Relaxed surfaces of Ni2AlO4 (Fd-3m)

Miller indices refer to the conventional cell with roughly a = 8.1 Å. A slab's termination, or an adsorbate's site, needn't be the most stable one. Unless it was free, the lattice is the bulk crystal's, which may come from another functional.

A (100) slab with O2H added as an adsorbate (12 Al, 1 H, 24 Ni and 50 O atoms, net moment 35 μB), relaxed in r2SCAN with the first 43 atoms held:
87
Lattice="8.0914 0 0 0 8.0914 0 0 0 26.1171" pbc="T T F"
O 1.874 3.902 6.446
O 4.194 6.212 6.446
O 2.088 0.116 6.645
O 3.981 1.907 6.645
O 6.186 4.113 6.639
O 7.974 6.001 6.639
Ni 4.011 0.017 6.76
Ni 2.057 2.006 6.76
Ni 8.073 4.084 6.764
Ni 6.087 6.031 6.764
O 0.17 2.203 6.9
O 5.898 7.912 6.9
Al 3.034 5.057 7.006
Al 5.145 2.951 7.537
Al 0.924 7.164 7.537
O 3.961 4.13 8.277
O 2.108 5.985 8.277
O 8.048 0.028 8.68
Ni 0.006 2.035 8.732
O 6.112 1.994 8.68
Ni 6.063 8.079 8.732
O 1.988 2.03 8.777
O 0.004 4.031 8.781
O 6.064 6.083 8.781
O 4.08 8.085 8.777
Ni 1.936 3.965 8.909
Ni 4.133 6.149 8.909
Al 3.034 1.011 9.786
Al 7.08 5.057 9.813
O 6.093 0.007 10.684
Ni 6.056 2.037 10.748
O 8.067 2.015 10.684
Ni 0.012 8.077 10.748
O 4.064 2.093 10.75
O 6.016 4.04 10.811
O 2.052 4.094 10.85
O 4.016 6.02 10.85
O 0.053 6.074 10.811
O 2.005 8.021 10.75
Ni 4.038 4.057 10.853
Ni 2.031 6.057 10.853
Al 0.971 3.034 11.809
Al 5.097 7.08 11.809
Ni 2.037 0.009 12.765
O 4.014 0.041 12.776
O 2.053 1.966 12.757
Ni 4.041 2.012 12.771
O 6.018 2.026 12.803
O 0.066 8.088 12.794
O 4.062 3.983 12.877
Ni 6.058 4.033 12.862
O 8.068 4.051 12.928
Ni 0.015 6.082 12.865
O 2.023 6.146 12.873
O 6.081 6.061 12.936
Al 7.086 1.006 13.792
Al 3.041 5.065 13.852
Ni 1.922 2.11 14.688
Ni 4.138 8.005 14.726
O 8.09 2.025 14.834
O 1.962 4.042 14.828
O 6.078 8.063 14.82
Ni 0.005 4.037 14.878
O 6.136 4.08 14.927
O 4.068 6.055 14.922
Ni 6.067 6.083 14.886
O 8.051 6.057 14.918
O 2.092 0.099 15.317
O 3.953 1.963 15.302
Al 5.155 3.114 16.052
Al 0.922 7.007 16.06
Al 3.026 1.032 16.576
O 0.165 3.862 16.71
O 5.939 6.238 16.715
Ni 6.115 0.026 16.836
Ni 8.074 1.985 16.849
Ni 2.055 4.067 16.844
O 3.976 4.161 16.907
Ni 4.034 6.043 16.919
O 7.985 0.066 16.991
O 6.185 1.943 16.952
O 2.068 5.956 16.96
O 4.234 7.947 16.954
O 1.875 2.171 17.17
O 4.098 6.007 18.757
H 2.371 6.497 19.221
O 3.235 6.937 19.304

A (100) slab (4 Al, 8 Ni and 16 O atoms, net moment 12.1 μB), relaxed in RPBE with the first 14 atoms held:
28
Lattice="5.8302 0 0 0 5.8302 0 0 0 21.2199" pbc="T T F"
O 1.458 1.494 9.051
O 4.373 1.494 9.102
Ni 0 2.915 9.077
Ni 2.915 2.915 9.077
O 1.458 4.337 9.051
O 4.373 4.337 9.102
Al 1.458 0 10.107
Ni 4.373 1.458 11.138
O 2.951 2.915 11.113
O 5.794 2.915 11.113
Ni 4.373 4.373 11.138
O 2.951 0 11.163
O 5.794 0 11.163
Al 1.458 2.915 12.169
O 0.135 0 7.011
O 2.795 0 7.011
Ni 1.467 1.448 7.071
O 0.261 2.915 7.124
Ni 1.467 4.382 7.071
O 2.685 2.915 7.151
Al 4.378 -0.001 7.957
Ni 0.025 0.086 13.193
Ni 2.886 0.299 13.188
O 1.433 1.45 13.208
O 4.138 4.669 13.43
O 4.494 1.59 13.52
Al 5.066 3.229 13.525
O 0.859 4.008 13.464

A (100) slab (4 Al, 8 Ni and 16 O atoms, net moment 12 μB), relaxed in RPBE with the first 14 atoms held:
28
Lattice="5.8302 0 0 0 5.8302 0 0 0 21.2199" pbc="T T F"
O 4.494 1.59 6.45
Al 5.066 3.229 6.445
O 0.859 4.008 6.506
O 4.138 4.669 6.54
Ni 0.025 0.086 6.777
Ni 2.886 0.299 6.782
O 1.433 1.45 6.762
Al 1.458 2.915 7.801
O 2.951 0 8.806
O 5.794 0 8.806
Ni 4.373 1.458 8.832
Ni 4.373 4.373 8.832
O 2.951 2.915 8.857
O 5.794 2.915 8.857
Al 1.457 0.02 9.814
O 1.432 1.546 10.792
O 1.46 4.333 10.793
O 4.344 1.492 10.939
Ni 2.893 2.921 10.882
Ni 5.813 2.914 10.913
O 4.376 4.299 10.956
Al 4.368 5.825 12.024
Ni 1.459 1.449 12.838
O 0.26 2.922 12.819
O 2.666 2.917 12.77
Ni 1.458 4.388 12.832
O 0.144 0.004 12.925
O 2.767 0 12.927

A (100) slab with N added as an adsorbate (4 Al, 1 N, 8 Ni and 16 O atoms, net moment 10.8 μB), relaxed in RPBE with the first 14 atoms held:
29
Lattice="5.8302 0 0 0 5.8302 0 0 0 21.2199" pbc="T T F"
O 0.135 0 5.761
O 2.795 0 5.761
Ni 1.467 1.448 5.821
Ni 1.467 4.382 5.821
O 0.261 2.915 5.874
O 2.685 2.915 5.901
Al 4.378 -0.001 6.707
O 1.458 1.494 7.801
Ni 0 2.915 7.827
Ni 2.915 2.915 7.827
O 1.458 4.337 7.801
O 4.373 1.494 7.852
O 4.373 4.337 7.852
Al 1.458 0 8.857
Ni 4.372 4.529 9.832
Ni 4.404 1.406 9.88
O 3.065 2.965 9.927
O 0.031 0.023 9.973
O 2.886 0.04 9.983
O 0.054 2.949 10.327
Al 1.706 2.612 10.936
Al 5.146 3.075 12.009
Ni 2.885 0.016 12.144
Ni 0.051 0.134 12.131
O 1.53 1.31 12.11
O 4.409 1.502 12.166
O 4.418 4.636 12.264
O 1.204 3.608 12.55
N 1.388 4.933 12.758

A (100) slab with N added as an adsorbate (4 Al, 1 N, 8 Ni and 16 O atoms, net moment 10.6 μB), relaxed in RPBE with the first 14 atoms held:
29
Lattice="5.8302 0 0 0 5.8302 0 0 0 21.2199" pbc="T T F"
O 4.494 1.59 6.45
Al 5.066 3.229 6.445
O 0.859 4.008 6.506
O 4.138 4.669 6.54
Ni 0.025 0.086 6.777
Ni 2.886 0.299 6.782
O 1.433 1.45 6.762
Al 1.458 2.915 7.801
O 2.951 0 8.806
O 5.794 0 8.806
Ni 4.373 1.458 8.832
Ni 4.373 4.373 8.832
O 2.951 2.915 8.857
O 5.794 2.915 8.857
Al 1.47 0.018 9.825
O 1.493 1.555 10.818
O 1.514 4.313 10.818
Ni 2.91 2.92 10.949
Ni 5.827 2.918 10.896
O 4.282 1.526 10.961
O 4.305 4.283 10.975
Al 4.283 5.828 12.055
O 0.186 2.922 12.754
O 0.027 0.004 12.909
Ni 1.39 1.434 12.865
Ni 1.39 4.406 12.859
O 2.705 0.003 12.967
N 2.595 2.919 13.007
O 3.48 2.918 13.842

A (100) slab (4 Al, 8 Ni and 16 O atoms, net moment 12.1 μB), relaxed in RPBE with the first 14 atoms held:
28
Lattice="5.8302 0 0 0 5.8302 0 0 0 21.2199" pbc="T T F"
O 0.135 0 5.761
O 2.795 0 5.761
Ni 1.467 1.448 5.821
Ni 1.467 4.382 5.821
O 0.261 2.915 5.874
O 2.685 2.915 5.901
Al 4.378 -0.001 6.707
O 1.458 1.494 7.801
Ni 0 2.915 7.827
Ni 2.915 2.915 7.827
O 1.458 4.337 7.801
O 4.373 1.494 7.852
O 4.373 4.337 7.852
Al 1.458 0 8.857
Ni 4.413 1.396 9.867
O 3.032 2.927 9.877
Ni 4.369 4.465 9.857
O 0.013 5.821 9.941
O 2.904 0.022 9.951
O 5.83 2.869 10.218
Al 1.68 2.805 11.009
Ni 0.108 0.022 11.991
Ni 2.983 0.174 11.994
Al 5.271 3.119 12.033
O 1.526 1.348 12.07
O 4.343 4.606 12.092
O 4.588 1.491 12.276
O 1.078 3.992 12.261

A (100) slab with CH3 added as an adsorbate (12 Al, 1 C, 3 H, 24 Ni and 48 O atoms, net moment 37 μB), relaxed in r2SCAN with the first 43 atoms held:
88
Lattice="8.0914 0 0 0 8.0914 0 0 0 26.1171" pbc="T T F"
O 1.874 3.902 6.446
O 4.194 6.212 6.446
O 2.088 0.116 6.645
O 3.981 1.907 6.645
O 6.186 4.113 6.639
O 7.974 6.001 6.639
Ni 4.011 0.017 6.76
Ni 2.057 2.006 6.76
Ni 8.073 4.084 6.764
Ni 6.087 6.031 6.764
O 0.17 2.203 6.9
O 5.898 7.912 6.9
Al 3.034 5.057 7.006
Al 5.145 2.951 7.537
Al 0.924 7.164 7.537
O 3.961 4.13 8.277
O 2.108 5.985 8.277
O 8.048 0.028 8.68
Ni 0.006 2.035 8.732
O 6.112 1.994 8.68
Ni 6.063 8.079 8.732
O 1.988 2.03 8.777
O 0.004 4.031 8.781
O 6.064 6.083 8.781
O 4.08 8.085 8.777
Ni 1.936 3.965 8.909
Ni 4.133 6.149 8.909
Al 3.034 1.011 9.786
Al 7.08 5.057 9.813
O 6.093 0.007 10.684
Ni 6.056 2.037 10.748
O 8.067 2.015 10.684
Ni 0.012 8.077 10.748
O 4.064 2.093 10.75
O 6.016 4.04 10.811
O 2.052 4.094 10.85
O 4.016 6.02 10.85
O 0.053 6.074 10.811
O 2.005 8.021 10.75
Ni 4.038 4.057 10.853
Ni 2.031 6.057 10.853
Al 0.971 3.034 11.809
Al 5.097 7.08 11.809
O 0.058 0.004 12.806
Ni 2.031 0.015 12.764
O 4.017 0.048 12.773
O 2.05 1.975 12.774
Ni 4.038 2.012 12.771
O 6.015 2.022 12.821
O 4.067 3.976 12.863
Ni 6.062 4.03 12.87
O 8.07 4.047 12.937
Ni 0.007 6.088 12.861
O 2.003 6.144 12.857
O 6.091 6.067 12.936
Al 7.083 1.008 13.82
Al 3.033 5.058 13.811
Ni 1.918 2.107 14.716
Ni 4.145 8.014 14.714
O 1.995 4.04 14.83
O 4.033 6.086 14.842
O 8.072 2.031 14.882
Ni 0.027 4.062 14.888
O 6.115 4.115 14.944
Ni 6.052 6.069 14.896
O 8.087 6.058 14.909
O 6.097 8.03 14.86
O 2.091 0.104 15.337
O 3.973 1.939 15.326
Al 1.015 6.93 16.028
Al 5.15 3.131 16.097
Al 3.04 1.037 16.614
O 0.236 4.016 16.711
O 5.84 6.171 16.722
Ni 2.077 4.069 16.848
Ni 6.033 0.061 16.867
Ni 8.031 2.082 16.899
Ni 4.01 6.045 16.853
O 6.125 2.01 17.045
O 3.97 4.175 16.967
O 2.125 5.931 16.989
O 1.921 2.212 17.194
O 4.091 7.906 17.22
O 0.014 7.967 17.187
C 0.083 7.615 18.589
H 7.829 6.591 18.73
H 1.107 7.708 18.953
H 7.534 0.208 19.152
